Relaxed structures from a DFT study of a Si dangling bond (backed by three Si) near the interface of HfO2/SiO2 on Si(001)

They can include metastable forms and reference structures, such as a clean host or a free molecule. Learned potentials proposed many of the starting structures, and made any amorphous part.

A reaction's end (H5Hf33O130Si122, charge +1), relaxed in r2SCAN:
290
Lattice="10.8885 0 0 0 10.8885 0 1.0762 -0.3654 37.9438" pbc="T T T"
O 2.846 2.752 0.147
O 8.308 8.138 0.197
Si 9.458 9.286 0.232
Si 4.03 3.873 0.259
Si 2 7.064 0.346
Si 1.583 1.753 0.395
Si 4.098 9.409 0.389
Si 7.509 1.817 0.537
Si 7.193 6.989 0.469
Si 9.18 3.601 0.576
Si 0.237 8.164 1.516
Si 2.82 0.071 1.591
Si 5.672 2.799 1.629
Si 8.483 0.042 1.689
Si 3.027 5.484 1.699
Si 5.626 8.218 1.72
Si 0.093 2.787 1.835
Si 8.303 5.403 1.774
Si 4.264 1.398 2.948
Si 1.556 4.181 3.045
Si 9.778 6.815 2.97
Si 1.521 9.551 2.972
Si 7.029 9.599 3.019
Si 6.919 4.125 3.135
Si 4.334 6.828 3.106
Si 9.775 1.317 3.172
Si 8.396 8.188 4.343
Si 5.622 0.052 4.361
Si 8.34 2.729 4.421
Si 2.922 2.759 4.353
Si 0.206 5.512 4.418
Si 2.901 8.212 4.367
Si 0.249 -0.031 4.469
Si 5.636 5.489 4.512
Si 4.278 9.565 5.737
Si 1.598 1.394 5.762
Si 6.968 1.393 5.764
Si 4.239 4.105 5.78
Si 9.727 4.113 5.752
Si 1.555 6.867 5.763
Si 7.049 6.86 5.778
Si 9.723 9.522 5.77
Si 2.944 0.04 7.134
Si 8.345 0.019 7.088
Si 0.206 2.749 7.112
Si 5.626 2.766 7.13
Si 2.896 5.492 7.115
Si 8.382 5.474 7.141
Si 5.651 8.211 7.117
Si 11.075 8.184 7.148
Si 9.702 1.379 8.447
Si 4.304 1.399 8.501
Si 1.553 4.133 8.475
Si 6.997 4.12 8.491
Si 4.286 6.826 8.469
Si 9.73 6.822 8.521
Si 1.566 9.549 8.472
Si 7.018 9.566 8.482
Si 5.686 0.045 9.849
Si 11.042 -0.004 9.793
Si 8.344 2.73 9.836
Si 2.948 2.801 9.819
Si 2.937 8.191 9.835
Si 5.641 5.492 9.869
Si 11.083 5.459 9.873
Si 8.349 8.2 9.871
Si 1.516 1.42 11.039
Si 9.651 4.126 11.19
Si 1.571 6.834 11.202
Si 6.972 6.872 11.249
Si 9.711 9.549 11.236
Si 4.316 9.576 11.167
Si 7.018 1.381 11.264
Si 4.312 4.121 11.253
Si 2.899 0.103 12.358
Si 11.039 2.689 12.426
Si 5.685 2.758 12.642
Si 2.95 5.513 12.581
Si 8.309 5.482 12.594
Si 11.091 8.178 12.568
Si 8.352 -0.007 12.654
Si 5.607 8.279 12.701
Si 1.551 4.025 13.704
Si 1.657 9.597 13.731
Si 4.284 1.301 13.859
Si 9.805 1.323 13.917
Si 9.756 6.789 13.934
Si 7.023 4.11 14.056
Si 4.24 6.869 14.053
Si 7.152 9.497 14.177
Si 5.058 10.224 14.841
Si 2.632 2.494 15.075
Si 10.969 5.158 15.084
Si 0.56 0.165 15.173
Si 8.747 2.943 15.204
Si 3.228 8.688 15.2
Si 5.856 5.756 15.331
Si 8.293 7.806 15.485
O 1.566 1.379 15.602
O 9.86 4.07 15.67
O 7.043 6.798 15.748
H 0.864 5.801 16.16
O 3.072 3.313 16.398
O 8.215 2.152 16.526
O 11.201 10.236 16.57
O 5.103 5.441 16.737
O 2.508 8.676 16.688
O 8.938 8.076 16.962
Si 1.291 9.367 17.559
O 6.51 3.575 17.798
Si 7.877 2.725 18.012
Si 2.607 3.364 17.96
O 10.063 5.902 17.98
O 1.089 3.971 18.072
Si 5.334 4.638 18.121
Si 9.813 7.486 18.217
O 11.251 8.23 18.226
O 2.697 1.875 18.548
O 9.246 3.473 18.488
O 3.852 4.186 18.625
Si 10.525 4.489 18.662
O 1.974 10.262 18.707
O 7.417 1.556 18.994
H 5.104 8.454 19.128
O 5.97 5.541 19.297
H 5.054 7.737 19.36
Si 2.087 0.767 19.547
O 9.017 7.733 19.625
O 0.592 1.303 19.9
O 6.686 10.116 19.984
O 10.741 4.748 20.225
Si 7.545 0.583 20.273
O 9.147 0.304 20.405
Si 6.396 5.178 20.828
O 2.961 0.585 20.88
Si 10.403 1.059 21.061
O 7.842 4.527 21.081
Si 9.196 8 21.227
Hf 5.987 8.812 21.282
O 5.285 4.148 21.44
O 6.376 6.662 21.502
O 10.368 8.966 21.571
O 7.105 1.24 21.668
O 3.274 5.77 21.662
Hf 9.728 4.48 21.848
O 10.043 2.438 21.905
O 4.155 8.246 21.947
O 7.846 8.579 22.03
O 9.319 6.592 22.075
O 1.554 7.702 22.145
O 2.849 3.149 22.165
Si 3.891 4.368 22.2
O 11.038 0.29 22.337
Si 3.013 7.185 22.39
O 5.396 10.294 22.563
Hf 3.154 1.042 22.81
O 11.302 4.835 23.148
Hf 0.691 9.239 23.124
Hf 7.577 6.651 23.338
O 2.574 9.965 23.289
Hf 6.577 0.857 23.545
O 4.907 1.974 23.586
O 1.588 1.823 23.737
O 6.473 5.018 23.815
O 3.839 4.604 23.854
O 8.864 4.872 23.943
Hf 10.434 1.544 23.971
O 8.412 1.99 24.014
O 3.338 7.198 24.06
O 5.882 7.617 24.053
Hf 4.444 9.193 24.11
Hf 1.845 3.836 24.184
Hf 10.428 6.039 24.744
O 11.462 7.83 24.655
O 10.633 10.601 24.731
O 8.729 7.459 24.788
O 6.216 10.151 24.888
O 3.712 0.354 25.042
Hf 7.505 3.613 25.013
Hf 5.041 5.926 24.991
O 10.996 3.085 25.259
O 6.58 1.675 25.549
O 1.376 5.485 25.478
Hf 4.542 2.208 25.727
O 2.715 3.017 25.904
O 5.589 4.017 25.925
Hf 2.157 7.323 26.011
O 3.711 8.784 26.016
O 6.701 6.272 26.325
O 3.761 6.03 26.513
O 8.596 9.773 26.52
O 9.781 5.996 26.612
Hf 6.811 -0.244 26.757
O 1.448 0.78 26.841
Hf 8.292 7.592 26.787
Hf 10.515 10.423 26.789
O 7.993 3.76 26.906
O 1.275 9.123 26.863
Hf 3.014 10.479 26.892
O 9.918 1.457 27.025
Hf 0.934 2.72 27.16
O 4.686 0.887 27.347
O 6.489 8.815 27.555
Hf 6.506 4.918 27.895
O 9.97 7.949 28.017
O 1.944 6.91 28.072
O 7.261 1.132 28.191
O 10.383 3.915 28.204
O 2.235 3.795 28.322
Hf 8.87 2.495 28.374
O 4.901 3.664 28.445
Hf 3.374 5.475 28.493
O 8.018 6.177 28.552
Hf 9.949 5.857 28.751
O 5.221 6.388 28.851
O 2.767 9.726 28.854
O 10.614 10.338 28.87
Hf 0.832 8.517 28.97
Hf 5.591 1.878 29.201
O 0.918 1.87 29.343
O 7.293 3.471 29.401
Hf 5.758 8.331 29.386
O 5.399 10.487 29.657
O 3.721 1.51 29.896
O 11.062 6.944 30.112
Hf 2.348 2.972 30.2
O 9.271 1.884 30.272
O 2.899 5.117 30.381
O 7.375 8.213 30.365
Hf 3.592 10.365 30.511
Hf 10.892 0.495 30.58
O 9.529 4.671 30.738
O 4.393 8.473 30.884
O 0.924 9.369 30.878
O 5.845 2.502 31.235
Hf 7.921 3.248 31.388
O 1.936 0.867 31.602
O 1.047 3.694 31.652
Si 7.703 8.411 31.933
Si 10.569 4.512 31.954
O 3.494 3.385 32.069
O 7.063 4.931 32.071
Hf 11.157 7.873 32.124
O 9.164 7.851 32.201
O 9.874 0.093 32.273
O 2.386 7.218 32.255
O 7.451 9.958 32.311
Si 4.823 2.602 32.506
Hf 2.506 5.191 32.452
O 7.804 1.715 32.632
O 11.226 5.822 32.62
O 6.492 7.595 32.749
O 3.201 9.844 32.695
Si 8.401 0.251 32.915
O 4.251 1.124 32.893
O 4.713 5.949 32.941
Hf 4.048 7.96 32.946
Si 2.737 0.481 32.988
O 9.75 3.602 33.062
Si 6.363 5.943 33.082
O 5.433 3.322 33.84
O 11.193 8.725 33.92
O 1.914 0.785 34.311
O 2.421 5.204 34.419
O 8.255 0.072 34.542
O 7.174 5.842 34.499
Si 9.969 3.449 34.717
O 3.406 7.627 34.812
O 11.493 2.893 35.067
O 9.248 7.476 35.24
O 3.475 2.548 35.333
O 8.776 2.522 35.259
O 9.626 4.921 35.281
Si 10.746 8.145 35.345
Si 1.942 1.968 35.427
Si 5.101 2.804 35.361
Si 2.43 6.464 35.426
Si 7.799 1.251 35.543
O 6.186 1.579 35.523
Si 8.473 6.069 35.456
O 11.814 6.995 35.739
O 5.427 3.816 36.606
O 10.791 9.238 36.587
O 1.845 1.284 36.901
O 2.862 5.896 36.896
O 7.851 6.008 36.962
O 8.143 0.789 37.05
H 5.824 9.617 37.126
H 10.757 3.67 37.202
O 4.091 7.907 37.87

A reaction's end (H5Hf33O130Si122, charge +1), relaxed in HSE06:
290
Lattice="10.8885 0 0 0 10.8885 0 1.0762 -0.3654 37.9438" pbc="T T T"
O 2.856 2.717 0.165
O 8.319 8.108 0.223
Si 4.033 3.841 0.288
Si 9.463 9.258 0.265
Si 1.594 1.721 0.418
Si 2.005 7.046 0.369
Si 4.103 9.385 0.422
Si 7.2 6.966 0.497
Si 7.509 1.792 0.573
Si 9.175 3.567 0.617
Si 0.243 8.139 1.54
Si 2.825 0.046 1.617
Si 8.482 0.01 1.71
Si 5.672 2.772 1.656
Si 3.026 5.455 1.711
Si 5.631 8.188 1.741
Si 8.303 5.378 1.799
Si 0.1 2.753 1.851
Si 4.269 1.371 2.974
Si 9.784 6.787 2.991
Si 1.527 9.523 2.994
Si 7.032 9.566 3.04
Si 1.559 4.152 3.061
Si 4.339 6.794 3.121
Si 9.781 1.285 3.188
Si 6.922 4.096 3.156
Si 5.627 0.019 4.374
Si 2.924 2.733 4.365
Si 8.346 2.697 4.429
Si 0.211 5.481 4.43
Si 2.91 8.181 4.375
Si 8.402 8.158 4.357
Si 5.64 5.46 4.527
Si 0.253 10.827 4.485
Si 1.603 1.366 5.774
Si 6.977 1.355 5.769
Si 4.245 4.074 5.791
Si 9.729 4.083 5.761
Si 1.564 6.838 5.769
Si 7.055 6.83 5.791
Si 4.282 9.535 5.75
Si 9.73 9.489 5.784
Si 2.947 0.011 7.142
Si 8.357 -0.012 7.098
Si 0.209 2.72 7.115
Si 5.631 2.722 7.122
Si 8.389 5.441 7.146
Si 2.904 5.465 7.12
Si 5.657 8.182 7.121
Si 11.089 8.151 7.148
Si 4.307 1.373 8.506
Si 9.712 1.352 8.456
Si 1.554 4.108 8.473
Si 6.993 4.076 8.478
Si 4.289 6.803 8.474
Si 9.739 6.798 8.519
Si 1.566 9.522 8.48
Si 7.022 9.538 8.486
Si 5.685 0.015 9.845
Si 11.05 -0.03 9.807
Si 8.342 2.699 9.827
Si 2.946 2.778 9.816
Si 5.64 5.438 9.84
Si 2.945 8.174 9.836
Si 11.095 5.438 9.866
Si 8.362 8.166 9.857
Si 1.555 1.37 11.051
Si 4.304 4.103 11.25
Si 9.676 4.077 11.17
Si 1.58 6.816 11.198
Si 6.978 6.808 11.201
Si 4.346 9.53 11.176
Si 9.705 9.522 11.242
Si 7.019 1.351 11.257
Si 2.959 0.078 12.379
Si 11.061 2.659 12.405
Si 8.339 5.458 12.549
Si 5.657 2.712 12.621
Si 2.957 5.514 12.588
Si 5.67 8.174 12.607
Si 11.106 8.165 12.562
Si 8.313 -0.06 12.656
Si 1.525 4.037 13.696
Si 1.666 9.601 13.729
Si 4.265 1.307 13.907
Si 9.793 1.284 13.878
Si 9.725 6.808 13.916
Si 6.966 4.132 13.986
Si 4.246 6.922 14.03
Si 7.001 9.463 14.128
Si 8.741 3.002 15.028
Si 2.62 2.517 15.051
Si 10.927 5.173 15.051
Si 0.569 0.178 15.152
Si 3.272 8.772 15.21
Si 5.092 10.394 15.201
Si 5.841 5.784 15.302
Si 8.244 7.839 15.45
O 1.552 1.401 15.584
O 9.812 4.059 15.644
O 7.065 6.758 15.752
H 0.803 5.773 16.161
H 7.76 1.295 16.36
O 3.05 3.326 16.392
O 8.19 2.144 16.534
H 5.396 -0.046 16.598
O 11.202 10.261 16.557
O 5.107 5.421 16.708
O 2.492 8.67 16.677
O 8.912 8.107 16.933
Si 1.291 9.379 17.533
O 6.5 3.586 17.828
Si 2.593 3.385 17.943
O 10.045 5.941 17.985
Si 7.856 2.795 18.115
O 1.083 4.015 18.067
Si 5.309 4.676 18.113
Si 9.788 7.532 18.189
O 11.226 8.265 18.206
O 9.252 3.505 18.416
O 2.659 1.909 18.557
O 3.841 4.199 18.613
Si 10.534 4.541 18.649
O 1.97 10.279 18.685
O 7.443 1.528 18.969
O 5.956 5.566 19.285
Si 2.065 0.774 19.53
O 9.009 7.776 19.61
O 11.449 1.28 19.89
O 6.659 10.098 19.966
O 10.704 4.738 20.216
Si 7.526 0.552 20.276
O 9.124 0.291 20.413
Si 6.388 5.199 20.813
O 2.935 0.61 20.867
O 7.823 4.513 21.032
Si 10.386 1.049 21.061
Si 9.188 8.005 21.214
Hf 5.985 8.817 21.309
O 5.273 4.183 21.435
O 6.392 6.674 21.494
O 7.071 1.23 21.646
O 10.359 8.953 21.596
O 3.242 5.778 21.664
Hf 9.702 4.48 21.849
O 4.144 8.24 21.834
O 10.025 2.433 21.89
O 9.289 6.584 22.042
O 7.851 8.588 22.033
O 1.553 7.723 22.145
O 2.856 3.166 22.175
Si 3.882 4.393 22.2
O 11.016 0.288 22.338
Si 3.015 7.212 22.362
O 5.407 10.28 22.582
Hf 3.14 1.058 22.791
O 11.275 4.825 23.146
Hf 0.694 9.247 23.129
Hf 7.577 6.675 23.34
O 2.59 9.976 23.275
Hf 6.577 0.865 23.549
O 4.894 1.96 23.583
O 1.575 1.836 23.712
O 3.835 4.631 23.849
O 6.472 5.043 23.815
O 8.853 4.888 23.932
Hf 10.431 1.557 23.967
O 8.401 2.006 24.001
O 3.354 7.244 24.032
O 5.876 7.643 24.031
Hf 4.432 9.226 24.142
Hf 1.84 3.847 24.181
Hf 10.425 6.047 24.743
O 11.462 7.842 24.658
O 10.639 10.626 24.738
O 8.737 7.463 24.787
O 6.214 10.177 24.904
Hf 7.491 3.631 25.017
Hf 5.04 5.943 24.987
O 3.707 0.349 25.06
O 11.002 3.086 25.259
O 6.575 1.698 25.534
O 1.378 5.501 25.455
Hf 4.536 2.208 25.722
O 2.711 3.021 25.888
O 5.58 4.029 25.914
Hf 2.155 7.333 26.016
O 3.707 8.793 26.031
O 6.701 6.283 26.318
O 3.755 6.047 26.504
O 8.605 9.784 26.526
O 9.787 6.009 26.611
Hf 6.819 -0.235 26.773
Hf 8.301 7.599 26.794
Hf 10.523 10.443 26.798
O 1.455 0.789 26.855
O 7.982 3.771 26.907
O 1.278 9.135 26.874
Hf 3.012 10.486 26.922
O 9.927 1.473 27.04
Hf 0.933 2.726 27.17
O 4.691 0.904 27.346
O 6.509 8.828 27.567
Hf 6.51 4.935 27.898
O 9.972 7.946 28.025
O 1.944 6.915 28.066
O 7.26 1.154 28.187
O 10.383 3.928 28.204
O 2.244 3.795 28.319
Hf 8.87 2.512 28.385
O 4.912 3.685 28.449
Hf 3.376 5.48 28.494
O 8.021 6.192 28.544
Hf 9.953 5.869 28.759
O 5.217 6.405 28.843
O 2.768 9.734 28.877
O 10.621 10.341 28.87
Hf 0.83 8.523 28.981
Hf 5.596 1.897 29.209
O 0.919 1.881 29.355
O 7.298 3.484 29.41
Hf 5.769 8.343 29.4
O 5.404 10.494 29.644
O 3.73 1.522 29.897
O 11.068 6.946 30.111
Hf 2.353 2.982 30.207
O 9.267 1.884 30.268
O 2.898 5.113 30.374
O 7.377 8.222 30.384
Hf 3.612 10.381 30.528
Hf 10.892 0.497 30.587
O 9.543 4.661 30.761
O 4.414 8.496 30.899
O 0.899 9.369 30.884
O 5.854 2.506 31.245
Hf 7.928 3.254 31.405
O 1.941 0.861 31.603
O 1.064 3.7 31.665
Si 7.716 8.417 31.949
Si 10.585 4.507 31.976
O 3.511 3.397 32.062
O 7.073 4.931 32.096
Hf 11.164 7.875 32.147
O 9.176 7.855 32.2
O 9.88 0.108 32.277
O 2.404 7.224 32.26
O 7.469 9.961 32.326
Si 4.828 2.604 32.514
Hf 2.522 5.199 32.462
O 7.818 1.717 32.633
O 11.246 5.824 32.618
O 3.207 9.85 32.696
O 6.512 7.599 32.766
Si 8.413 0.258 32.929
O 4.247 1.124 32.872
Si 2.737 0.483 32.993
O 4.734 5.964 32.953
Hf 4.06 7.965 32.968
O 9.78 3.601 33.088
Si 6.382 5.95 33.105
O 5.426 3.307 33.855
O 11.185 8.716 33.941
O 1.918 0.787 34.313
O 2.441 5.219 34.421
O 7.187 5.847 34.519
O 8.267 0.075 34.551
Si 9.989 3.44 34.747
O 3.419 7.632 34.821
O 11.511 2.884 35.098
O 3.486 2.523 35.344
O 8.798 2.507 35.267
O 9.63 4.908 35.303
O 9.262 7.459 35.26
Si 5.11 2.785 35.382
Si 2.447 6.468 35.442
Si 10.754 8.136 35.372
O 6.204 1.569 35.522
Si 1.954 1.949 35.453
Si 8.483 6.059 35.486
Si 7.816 1.246 35.564
O 11.832 6.993 35.739
O 5.431 3.783 36.632
O 10.798 9.213 36.618
O 1.867 1.252 36.913
O 2.873 5.899 36.906
O 7.859 5.997 36.984
O 8.15 0.791 37.068
H 10.73 3.624 37.231
H 5.829 9.592 37.157
O 4.093 7.891 37.901

A reaction's end (H5Hf33O130Si122, charge +1), relaxed in HSE06:
290
Lattice="10.8885 0 0 0 10.8885 0 1.0762 -0.3654 37.9438" pbc="T T T"
O 2.852 2.728 0.177
O 8.313 8.121 0.232
Si 4.03 3.851 0.288
Si 9.46 9.268 0.262
Si 1.59 1.73 0.421
Si 2.002 7.055 0.367
Si 4.099 9.396 0.423
Si 7.196 6.977 0.496
Si 7.507 1.801 0.572
Si 9.172 3.578 0.618
Si 0.239 8.148 1.538
Si 2.822 0.056 1.619
Si 8.482 0.021 1.71
Si 5.67 2.782 1.655
Si 3.024 5.466 1.711
Si 5.627 8.199 1.743
Si 8.299 5.388 1.799
Si 0.096 2.764 1.854
Si 4.266 1.382 2.974
Si 9.78 6.798 2.99
Si 1.521 9.532 2.994
Si 7.029 9.579 3.04
Si 1.556 4.164 3.061
Si 4.334 6.806 3.122
Si 9.776 1.296 3.189
Si 6.918 4.107 3.156
Si 5.624 0.033 4.375
Si 2.922 2.744 4.365
Si 8.342 2.71 4.429
Si 0.207 5.493 4.429
Si 2.903 8.192 4.376
Si 8.397 8.17 4.356
Si 5.635 5.471 4.527
Si 0.249 10.837 4.485
Si 4.278 9.547 5.746
Si 1.599 1.377 5.772
Si 6.971 1.373 5.773
Si 4.239 4.086 5.792
Si 9.726 4.095 5.76
Si 1.556 6.85 5.772
Si 7.05 6.842 5.789
Si 9.724 9.502 5.783
Si 2.944 0.021 7.139
Si 8.351 0.003 7.096
Si 0.206 2.732 7.112
Si 5.627 2.742 7.129
Si 2.897 5.475 7.12
Si 8.384 5.455 7.145
Si 5.652 8.195 7.117
Si 11.079 8.163 7.151
Si 4.304 1.383 8.504
Si 9.708 1.367 8.453
Si 1.549 4.117 8.474
Si 6.992 4.098 8.487
Si 4.284 6.815 8.469
Si 9.731 6.807 8.524
Si 1.563 9.533 8.475
Si 7.016 9.552 8.481
Si 5.686 0.03 9.845
Si 11.049 -0.016 9.798
Si 8.344 2.716 9.829
Si 2.945 2.787 9.814
Si 5.637 5.469 9.85
Si 2.935 8.176 9.832
Si 11.084 5.441 9.867
Si 8.352 8.187 9.857
Si 1.532 1.399 11.046
Si 4.307 4.112 11.241
Si 9.662 4.098 11.184
Si 1.571 6.816 11.196
Si 6.976 6.844 11.221
Si 9.705 9.538 11.23
Si 4.324 9.551 11.162
Si 7.021 1.365 11.255
Si 2.924 0.079 12.361
Si 11.04 2.664 12.419
Si 11.086 8.163 12.547
Si 8.35 -0.017 12.649
Si 5.689 2.754 12.616
Si 2.948 5.502 12.577
Si 8.316 5.469 12.567
Si 5.625 8.215 12.642
Si 1.528 4.027 13.695
Si 1.637 9.593 13.715
Si 4.262 1.347 13.853
Si 9.788 1.321 13.918
Si 9.738 6.793 13.915
Si 7.012 4.116 14.023
Si 4.244 6.869 14.038
Si 7.11 9.468 14.132
Si 5.034 10.255 14.831
Si 2.604 2.505 15.067
Si 10.938 5.16 15.063
Si 0.549 0.165 15.155
Si 8.718 2.951 15.184
Si 3.201 8.68 15.179
Si 5.851 5.745 15.32
Si 8.272 7.796 15.475
O 1.571 1.361 15.582
O 9.833 4.071 15.645
O 7.042 6.775 15.744
H 0.83 5.791 16.148
O 3.045 3.304 16.399
O 8.161 2.176 16.504
O 11.201 10.231 16.551
O 5.114 5.401 16.721
O 2.514 8.682 16.677
O 8.924 8.075 16.948
H 5.658 -0.049 16.988
H 4.933 0.179 16.987
Si 1.288 9.367 17.54
O 6.467 3.538 17.868
Si 7.853 2.712 18.008
Si 2.58 3.373 17.957
O 10.047 5.908 17.981
O 1.063 3.974 18.065
Si 5.313 4.639 18.13
Si 9.805 7.492 18.204
O 11.246 8.23 18.197
O 9.218 3.474 18.467
O 2.667 1.887 18.553
O 3.822 4.2 18.616
Si 10.498 4.488 18.651
O 1.972 10.268 18.684
O 7.438 1.495 18.955
O 5.949 5.557 19.292
Si 2.063 0.765 19.538
O 9.031 7.751 19.62
O 11.448 1.268 19.89
O 6.655 10.077 19.968
O 10.71 4.728 20.214
Si 7.525 0.545 20.256
O 9.123 0.272 20.422
Si 6.384 5.195 20.818
O 2.935 0.597 20.869
Si 10.38 1.038 21.059
O 7.822 4.533 21.079
Si 9.202 7.996 21.224
Hf 5.991 8.81 21.32
O 5.272 4.175 21.441
O 6.383 6.673 21.498
O 7.071 1.207 21.641
O 10.37 8.953 21.591
O 3.243 5.772 21.672
Hf 9.709 4.471 21.843
O 4.144 8.237 21.844
O 10.026 2.424 21.892
O 7.86 8.574 22.035
O 9.312 6.582 22.061
O 2.855 3.159 22.177
Si 3.883 4.385 22.205
O 1.554 7.716 22.152
O 11.023 0.285 22.338
Si 3.016 7.206 22.368
O 5.4 10.278 22.587
Hf 3.142 1.051 22.796
Hf 0.696 9.245 23.131
O 11.276 4.816 23.151
Hf 7.58 6.656 23.333
O 2.59 9.97 23.281
Hf 6.578 0.862 23.541
O 4.894 1.957 23.583
O 1.579 1.831 23.719
O 6.47 5.033 23.824
O 3.836 4.621 23.855
O 8.854 4.88 23.941
Hf 10.432 1.554 23.962
O 8.402 2.001 24.003
O 3.354 7.237 24.039
O 5.879 7.635 24.03
Hf 4.436 9.217 24.143
Hf 1.84 3.842 24.185
Hf 10.424 6.045 24.739
O 11.461 7.84 24.661
O 10.639 10.623 24.738
O 8.73 7.455 24.786
O 6.216 10.172 24.902
Hf 7.494 3.625 25.02
Hf 5.041 5.939 24.991
O 3.708 0.347 25.062
O 11.002 3.078 25.262
O 6.575 1.694 25.535
O 1.376 5.498 25.458
Hf 4.537 2.207 25.72
O 2.711 3.018 25.894
O 5.581 4.026 25.926
Hf 2.154 7.33 26.017
O 3.706 8.79 26.034
O 6.695 6.285 26.326
O 3.753 6.043 26.508
O 8.606 9.78 26.525
O 9.786 6.008 26.611
Hf 6.823 -0.234 26.767
Hf 8.3 7.595 26.79
Hf 10.524 10.441 26.797
O 1.454 0.786 26.86
O 7.982 3.769 26.912
O 1.278 9.133 26.875
Hf 3.014 10.485 26.92
O 9.926 1.47 27.046
Hf 0.933 2.723 27.17
O 4.688 0.907 27.349
O 6.507 8.832 27.569
Hf 6.508 4.933 27.9
O 9.973 7.945 28.024
O 1.94 6.912 28.068
O 7.257 1.152 28.189
O 10.382 3.926 28.207
O 2.24 3.795 28.323
Hf 8.868 2.51 28.386
O 4.908 3.688 28.462
Hf 3.376 5.479 28.496
O 8.022 6.189 28.547
Hf 9.954 5.869 28.754
O 5.215 6.408 28.848
O 2.769 9.73 28.876
O 10.62 10.339 28.872
Hf 0.83 8.522 28.98
Hf 5.592 1.894 29.209
O 0.918 1.88 29.361
O 7.295 3.48 29.413
Hf 5.767 8.345 29.398
O 5.4 10.496 29.65
O 3.727 1.521 29.904
O 11.064 6.948 30.115
Hf 2.352 2.982 30.209
O 9.264 1.882 30.272
O 2.894 5.116 30.378
O 7.375 8.226 30.385
Hf 3.605 10.379 30.528
Hf 10.889 0.496 30.587
O 9.541 4.657 30.767
O 4.413 8.497 30.903
O 0.904 9.37 30.885
O 5.853 2.502 31.25
Hf 7.926 3.252 31.404
O 1.94 0.86 31.61
O 1.064 3.699 31.67
Si 7.715 8.419 31.949
Si 10.585 4.507 31.979
O 3.511 3.4 32.066
O 7.072 4.93 32.1
Hf 11.162 7.874 32.142
O 9.174 7.858 32.203
O 9.88 0.106 32.281
O 2.403 7.225 32.263
O 7.467 9.963 32.332
Si 4.827 2.605 32.517
Hf 2.52 5.2 32.462
O 7.82 1.72 32.642
O 11.245 5.824 32.62
O 3.209 9.851 32.703
O 6.512 7.599 32.767
Si 8.413 0.259 32.932
O 4.244 1.129 32.886
Si 2.737 0.483 32.998
O 4.734 5.965 32.957
Hf 4.06 7.967 32.965
O 9.783 3.603 33.096
Si 6.382 5.951 33.105
O 5.425 3.31 33.859
O 11.186 8.715 33.94
O 1.918 0.789 34.319
O 2.439 5.221 34.424
O 7.187 5.849 34.521
O 8.268 0.077 34.556
Si 9.989 3.443 34.751
O 3.42 7.635 34.825
O 11.511 2.888 35.108
O 8.8 2.51 35.278
O 9.628 4.91 35.313
O 9.263 7.462 35.265
O 3.486 2.526 35.355
Si 5.109 2.788 35.383
Si 2.448 6.472 35.44
Si 10.755 8.139 35.37
O 6.204 1.574 35.529
Si 1.953 1.952 35.456
Si 8.482 6.062 35.486
Si 7.815 1.249 35.565
O 11.834 6.999 35.748
O 5.429 3.788 36.634
O 10.795 9.219 36.617
O 1.865 1.256 36.92
O 2.874 5.904 36.907
O 7.856 6.005 36.986
O 8.147 0.794 37.072
H 10.733 3.637 37.236
H 5.824 9.605 37.16
O 4.088 7.902 37.906
